Relaxed structures from a DFT study of one W atom on free-standing monolayer 1H-MoS2 with two S vacancies, one in each face and as close as they can be

They can include metastable forms and reference structures, such as a clean host or a free molecule. Learned potentials proposed many of the starting structures, and made any amorphous part.

A slab (Mo27S52W), relaxed in r2SCAN+rVV10:
80
Lattice="14.2758 8.2421 0 -14.2758 8.2421 0 0 0 17" pbc="T T F"
S -11.006 8.116 6.843
S 11.006 8.121 6.844
S -7.87 8.194 6.946
S 7.866 8.195 6.945
S -1.576 2.682 6.979
S 1.565 2.674 6.984
S -3.154 5.444 6.998
S -0.003 5.431 7.025
S 3.148 5.439 6.998
S -6.318 5.463 6.968
S 6.313 5.462 6.967
S -4.711 8.214 6.986
S -1.568 8.213 7.017
S 1.564 8.211 7.017
S 4.707 8.211 6.986
S -9.515 10.962 6.956
S -6.326 10.958 6.969
S -3.132 10.999 7.007
S -0.002 11.016 7.029
S 3.129 10.997 7.008
S 6.322 10.956 6.97
S 9.508 10.964 6.956
S -4.776 13.691 6.978
S 4.774 13.687 6.979
S -1.528 13.854 7.053
S 1.529 13.853 7.052
Mo -3.184 3.595 8.54
Mo 3.175 3.589 8.539
Mo -11.053 6.407 8.541
Mo -7.902 6.372 8.52
Mo -4.739 6.372 8.542
Mo 4.733 6.369 8.542
Mo 7.899 6.373 8.519
Mo 11.053 6.411 8.539
Mo -12.501 9.037 8.461
Mo -9.463 9.105 8.479
Mo -6.315 9.122 8.524
Mo 6.312 9.12 8.524
Mo 9.46 9.107 8.479
Mo 12.5 9.051 8.459
Mo -7.929 11.869 8.518
Mo -4.759 11.878 8.541
Mo 4.755 11.876 8.542
Mo 7.923 11.869 8.519
Mo -0.007 3.584 8.574
Mo -1.581 6.36 8.571
Mo 1.576 6.358 8.571
Mo -3.151 9.146 8.558
Mo 3.146 9.144 8.558
Mo -0.002 9.151 8.575
Mo -1.574 11.952 8.575
Mo 1.571 11.951 8.575
Mo 0.002 14.812 8.679
W 0.001 0.559 10.055
S -1.577 2.597 10.13
S 1.565 2.59 10.129
S -3.176 5.427 10.107
S -0.003 5.429 10.125
S 3.17 5.423 10.107
S -6.333 5.453 10.084
S 6.329 5.453 10.083
S -11.018 8.209 10.082
S -7.899 8.207 10.068
S -4.742 8.213 10.095
S -1.584 8.214 10.121
S 1.579 8.212 10.121
S 4.738 8.211 10.095
S 7.897 8.206 10.068
S 11.018 8.213 10.078
S -9.49 10.927 10.062
S 9.484 10.928 10.062
S -6.345 10.953 10.082
S -3.163 10.995 10.11
S -0.002 11.012 10.123
S 3.159 10.993 10.111
S 6.341 10.951 10.083
S -4.797 13.707 10.091
S 4.796 13.704 10.093
S -1.586 13.828 10.156
S 1.585 13.824 10.157

A slab (Mo27S52W, net moment 2 μB), relaxed in r2SCAN+rVV10:
80
Lattice="14.2758 8.2421 0 -14.2758 8.2421 0 0 0 17" pbc="T T F"
S -11.008 8.165 6.843
S 11.005 8.165 6.843
S -7.869 8.241 6.945
S 7.867 8.241 6.945
S -1.572 2.725 6.979
S 1.569 2.724 6.979
S -4.766 2.767 6.954
S 4.763 2.767 6.955
S -9.503 5.494 6.978
S -6.317 5.51 6.966
S -3.152 5.489 6.997
S -0.001 5.478 7.025
S 3.15 5.488 6.997
S 6.315 5.509 6.967
S 9.5 5.494 6.978
S -4.71 8.26 6.986
S -1.567 8.259 7.017
S 1.565 8.259 7.017
S 4.708 8.259 6.986
S -6.325 11.004 6.969
S -3.132 11.045 7.008
S 3.129 11.044 7.007
S 6.323 11.003 6.969
S -0.001 11.063 7.03
S -1.529 13.901 7.053
S 1.527 13.9 7.053
Mo -3.181 3.639 8.538
Mo 3.178 3.639 8.538
Mo -6.351 3.673 8.517
Mo 6.348 3.673 8.518
Mo -7.902 6.42 8.519
Mo -4.737 6.417 8.541
Mo 4.735 6.417 8.541
Mo 7.899 6.419 8.519
Mo -11.054 6.455 8.54
Mo 11.052 6.456 8.54
Mo -12.502 9.091 8.459
Mo 12.499 9.092 8.458
Mo -9.463 9.153 8.478
Mo -6.315 9.168 8.523
Mo 6.313 9.168 8.523
Mo 9.461 9.153 8.478
Mo -4.758 11.924 8.541
Mo 4.756 11.923 8.541
Mo -0.002 3.631 8.572
Mo -1.58 6.406 8.57
Mo 1.577 6.405 8.57
Mo -3.15 9.192 8.558
Mo -0.001 9.198 8.575
Mo 3.147 9.191 8.558
Mo -1.574 11.998 8.576
Mo 1.572 11.997 8.576
Mo 0 14.858 8.68
W -0.003 0.607 10.054
S -1.573 2.641 10.128
S 1.569 2.641 10.127
S -9.48 5.51 10.092
S -6.333 5.5 10.083
S -3.175 5.472 10.106
S -0.002 5.475 10.124
S 3.172 5.471 10.106
S 6.33 5.5 10.083
S 9.478 5.511 10.092
S -11.02 8.257 10.079
S -7.9 8.253 10.067
S -4.742 8.258 10.095
S -1.583 8.26 10.121
S 1.58 8.259 10.121
S 4.739 8.258 10.095
S 7.898 8.253 10.067
S 11.018 8.259 10.079
S -9.489 10.974 10.061
S -6.344 10.999 10.082
S -3.162 11.041 10.111
S 3.161 11.04 10.111
S 6.342 10.998 10.082
S 9.486 10.975 10.06
S -0.001 11.058 10.123
S -1.587 13.873 10.157
S 1.586 13.872 10.157

A slab (Mo27S52W), relaxed in r2SCAN+rVV10:
80
Lattice="14.2758 8.2421 0 -14.2758 8.2421 0 0 0 17" pbc="T T F"
S -1.549 2.883 6.844
S 1.719 13.703 6.842
S -3.184 5.561 6.948
S 3.223 10.946 6.946
S 4.714 2.722 7.03
S -4.76 2.754 6.957
S 3.164 5.442 7.009
S -9.489 5.493 6.978
S -6.348 5.517 6.971
S 0.012 5.521 6.98
S 6.359 5.48 7.018
S 9.55 5.514 7.025
S 1.603 8.228 6.971
S 4.786 8.202 6.987
S 7.966 8.239 6.998
S -7.98 8.262 7.008
S -4.779 8.287 6.988
S -1.594 8.27 6.969
S 11.149 8.251 6.981
S -6.351 11.01 7.018
S -3.159 11.021 6.998
S 0.004 10.985 6.956
S 6.365 10.969 6.968
S -1.558 13.771 6.979
S 1.491 2.628 7.054
S -11.255 8.223 7.053
Mo -1.605 1.125 8.46
Mo -6.338 3.673 8.519
Mo -3.177 3.725 8.48
Mo -0.046 3.695 8.542
Mo -7.929 6.414 8.542
Mo -4.764 6.444 8.526
Mo -1.59 6.444 8.522
Mo 1.59 6.411 8.543
Mo 3.197 9.137 8.524
Mo 6.368 9.146 8.542
Mo -3.171 9.185 8.543
Mo 0.012 9.16 8.52
Mo 9.553 9.187 8.54
Mo -1.544 11.922 8.539
Mo 1.637 11.872 8.478
Mo 4.784 11.886 8.52
Mo 0.169 14.533 8.458
Mo 3.177 14.599 8.539
Mo 3.118 3.616 8.577
Mo 6.329 3.654 8.576
Mo 4.76 6.384 8.559
Mo 7.958 6.418 8.571
Mo 11.151 6.436 8.573
Mo -9.585 9.135 8.576
Mo -6.367 9.173 8.559
Mo -4.74 11.925 8.571
Mo 1.427 0.825 8.68
S 4.718 2.724 10.124
S -4.742 2.791 10.063
S -1.623 2.824 10.082
S -6.335 5.503 10.084
S -3.179 5.528 10.07
S -0.014 5.531 10.094
S 3.153 5.471 10.112
S 6.351 5.493 10.122
S 9.553 5.515 10.125
W 13.768 7.95 10.054
S -7.962 8.237 10.112
S 1.598 8.248 10.084
S 4.772 8.23 10.096
S -4.763 8.261 10.097
S -1.578 8.263 10.085
S 7.969 8.266 10.107
S 11.222 8.292 10.129
S -6.344 10.996 10.122
S -3.133 11.012 10.107
S 0.047 10.983 10.062
S 3.197 10.968 10.068
S 6.365 10.987 10.084
S 1.633 13.668 10.078
S 4.782 13.708 10.092
S -1.483 13.813 10.128
S 1.488 2.69 10.158
S -11.203 8.186 10.157

A slab (Mo27S52W, net moment 2 μB), relaxed in r2SCAN+rVV10:
80
Lattice="14.2758 8.2421 0 -14.2758 8.2421 0 0 0 17" pbc="T T F"
S 1.541 2.876 6.842
S -1.731 13.699 6.843
S 3.176 5.557 6.944
S -3.232 10.943 6.945
S 4.752 2.75 6.954
S -3.172 5.437 7.008
S -6.367 5.476 7.017
S -0.02 5.515 6.977
S 6.339 5.514 6.969
S 9.48 5.489 6.978
S -11.155 8.247 6.977
S -7.973 8.234 6.996
S -4.795 8.197 6.986
S -1.611 8.224 6.969
S 1.586 8.268 6.966
S 4.77 8.285 6.985
S 7.972 8.259 7.008
S -6.373 10.964 6.966
S -0.013 10.983 6.954
S 3.15 11.02 6.997
S 6.342 11.007 7.018
S 9.553 10.961 7.03
S 1.546 13.772 6.981
S 4.717 13.754 7.024
S -1.502 2.622 7.054
S 11.245 8.217 7.053
Mo 1.599 1.117 8.456
Mo 0.037 3.689 8.539
Mo 3.168 3.721 8.477
Mo 6.329 3.67 8.517
Mo -1.598 6.407 8.541
Mo 1.582 6.439 8.518
Mo 4.755 6.44 8.522
Mo 7.919 6.41 8.541
Mo -6.377 9.142 8.541
Mo -3.206 9.133 8.523
Mo -9.56 9.184 8.538
Mo -0.021 9.157 8.517
Mo 3.162 9.182 8.54
Mo -4.794 11.882 8.519
Mo -1.646 11.868 8.478
Mo 1.533 11.921 8.538
Mo -0.184 14.532 8.458
Mo -3.188 14.594 8.54
Mo -3.126 3.612 8.577
Mo -7.965 6.414 8.57
Mo -4.768 6.38 8.558
Mo 9.576 9.131 8.576
Mo 6.358 9.17 8.558
Mo 4.731 11.923 8.571
Mo 7.938 11.893 8.576
Mo 3.119 14.679 8.572
Mo 12.839 9.061 8.68
S 1.616 2.818 10.077
S 4.734 2.788 10.06
S -6.359 5.489 10.122
S -3.16 5.467 10.111
S 0.006 5.526 10.091
S 3.17 5.524 10.066
S 6.325 5.499 10.082
S -4.78 8.226 10.095
S -1.606 8.243 10.082
S 7.952 8.234 10.111
S -11.229 8.291 10.128
S -7.976 8.262 10.106
S 1.57 8.258 10.082
S 4.753 8.257 10.094
S -6.375 10.983 10.082
S -3.207 10.963 10.067
S -0.055 10.98 10.06
S 3.123 11.009 10.106
S 6.334 10.993 10.122
S 9.549 10.962 10.124
S -4.793 13.703 10.092
S -1.644 13.663 10.079
S 1.474 13.815 10.126
S 4.715 13.755 10.124
W 0.498 16.187 10.053
S -1.495 2.686 10.158
S 11.192 8.182 10.157

A slab (Mo27S52W, net moment 2 μB), relaxed in r2SCAN+rVV10:
80
Lattice="14.2758 8.2421 0 -14.2758 8.2421 0 0 0 17" pbc="T T F"
S -1.495 2.683 6.842
S 11.189 8.182 6.843
S 1.616 2.816 6.922
S 4.735 2.789 6.939
S -6.358 5.489 6.879
S -3.159 5.466 6.889
S 0.006 5.524 6.909
S 3.17 5.524 6.933
S 6.324 5.5 6.918
S -4.779 8.225 6.906
S -1.605 8.242 6.918
S 7.951 8.234 6.89
S -11.222 8.294 6.87
S -7.973 8.262 6.894
S 1.569 8.259 6.917
S 4.753 8.258 6.906
S -6.375 10.983 6.917
S -3.207 10.963 6.932
S -0.055 10.981 6.939
S 3.123 11.011 6.894
S 6.334 10.994 6.879
S 9.549 10.962 6.877
S -4.795 13.703 6.907
S -1.647 13.663 6.919
S 1.474 13.821 6.873
S 4.716 13.756 6.875
W 0.495 16.182 6.944
Mo 12.837 9.056 8.32
Mo -3.126 3.611 8.423
Mo -11.153 6.443 8.427
Mo -7.963 6.414 8.43
Mo -4.767 6.38 8.442
Mo 9.575 9.131 8.425
Mo 6.357 9.17 8.442
Mo 4.73 11.924 8.43
Mo 7.939 11.893 8.425
Mo 1.605 1.111 8.54
Mo 0.037 3.686 8.46
Mo 3.168 3.72 8.522
Mo 6.329 3.671 8.483
Mo -1.597 6.406 8.459
Mo 1.582 6.439 8.481
Mo 4.754 6.44 8.477
Mo 7.918 6.411 8.459
Mo -6.375 9.142 8.46
Mo -3.205 9.133 8.477
Mo -9.557 9.184 8.462
Mo -0.021 9.157 8.482
Mo 3.161 9.184 8.459
Mo -4.794 11.882 8.481
Mo -1.647 11.868 8.521
Mo 1.532 11.924 8.461
Mo -0.191 14.533 8.541
Mo -3.191 14.593 8.459
S -1.502 2.619 9.945
S 11.243 8.215 9.949
S 4.753 2.751 10.045
S -3.171 5.437 9.993
S -6.366 5.476 9.984
S -0.019 5.513 10.022
S 6.338 5.514 10.031
S 9.478 5.489 10.022
S -11.15 8.249 10.023
S -7.97 8.234 10.004
S -4.793 8.197 10.015
S -1.61 8.224 10.031
S 1.586 8.268 10.033
S 4.769 8.285 10.014
S 7.97 8.259 9.993
S -6.374 10.965 10.034
S -0.013 10.985 10.045
S 3.148 11.022 10.002
S 6.341 11.008 9.983
S 9.553 10.961 9.971
S 1.545 13.777 10.016
S 4.718 13.755 9.975
S 3.175 5.556 10.056
S -3.232 10.943 10.055
S 1.543 2.871 10.154
S -1.735 13.699 10.158

A slab (Mo27S52W, net moment 2 μB), relaxed in r2SCAN+rVV10:
80
Lattice="14.2758 8.2421 0 -14.2758 8.2421 0 0 0 17" pbc="T T F"
S -1.584 13.846 6.843
S 1.588 13.846 6.843
W 0.002 0.58 6.945
S -1.569 2.614 6.872
S 1.573 2.614 6.872
S -3.172 5.445 6.894
S 0.002 5.449 6.875
S 3.176 5.445 6.894
S -9.477 5.484 6.909
S -6.33 5.473 6.918
S 6.334 5.473 6.918
S 9.481 5.484 6.909
S -11.017 8.231 6.922
S -7.897 8.226 6.933
S -4.739 8.231 6.905
S -1.579 8.233 6.879
S 1.583 8.233 6.879
S 4.743 8.232 6.906
S 7.9 8.226 6.933
S 11.021 8.231 6.922
S -9.485 10.948 6.94
S 9.489 10.948 6.94
S -6.341 10.972 6.918
S -3.16 11.014 6.889
S 0.002 11.032 6.877
S 3.164 11.014 6.889
S 6.345 10.972 6.918
Mo 0.001 14.832 8.32
Mo 0.002 3.605 8.427
Mo -1.576 6.379 8.43
Mo 1.58 6.379 8.43
Mo -3.147 9.165 8.442
Mo 0.002 9.171 8.425
Mo 3.15 9.165 8.442
Mo -1.571 11.971 8.424
Mo 1.574 11.971 8.424
Mo -3.178 3.612 8.462
Mo 3.182 3.612 8.462
Mo -11.052 6.429 8.46
Mo -7.899 6.393 8.481
Mo -4.734 6.39 8.459
Mo 4.738 6.391 8.46
Mo 7.903 6.393 8.482
Mo 11.055 6.429 8.46
Mo -12.499 9.066 8.542
Mo -9.46 9.126 8.522
Mo -6.312 9.141 8.477
Mo 6.316 9.141 8.478
Mo 9.464 9.126 8.522
Mo 12.502 9.065 8.542
Mo -7.924 11.889 8.483
Mo -4.755 11.897 8.459
Mo 4.759 11.897 8.459
Mo 7.928 11.889 8.483
S -1.527 13.873 9.947
S 1.53 13.873 9.947
S -1.568 2.698 10.02
S 1.572 2.699 10.02
S -6.314 5.483 10.034
S -3.149 5.462 10.003
S 0.002 5.451 9.975
S 3.153 5.462 10.003
S 6.318 5.483 10.034
S -4.707 8.233 10.015
S -1.564 8.232 9.983
S 1.568 8.232 9.983
S 4.711 8.233 10.015
S -9.509 10.983 10.046
S -6.322 10.977 10.031
S -3.128 11.018 9.993
S 0.002 11.036 9.97
S 3.132 11.018 9.993
S 6.326 10.977 10.031
S 9.513 10.983 10.045
S -4.772 13.709 10.022
S 4.776 13.709 10.022
S -7.866 8.215 10.056
S 7.87 8.215 10.056
S -11.005 8.139 10.157
S 11.009 8.138 10.157
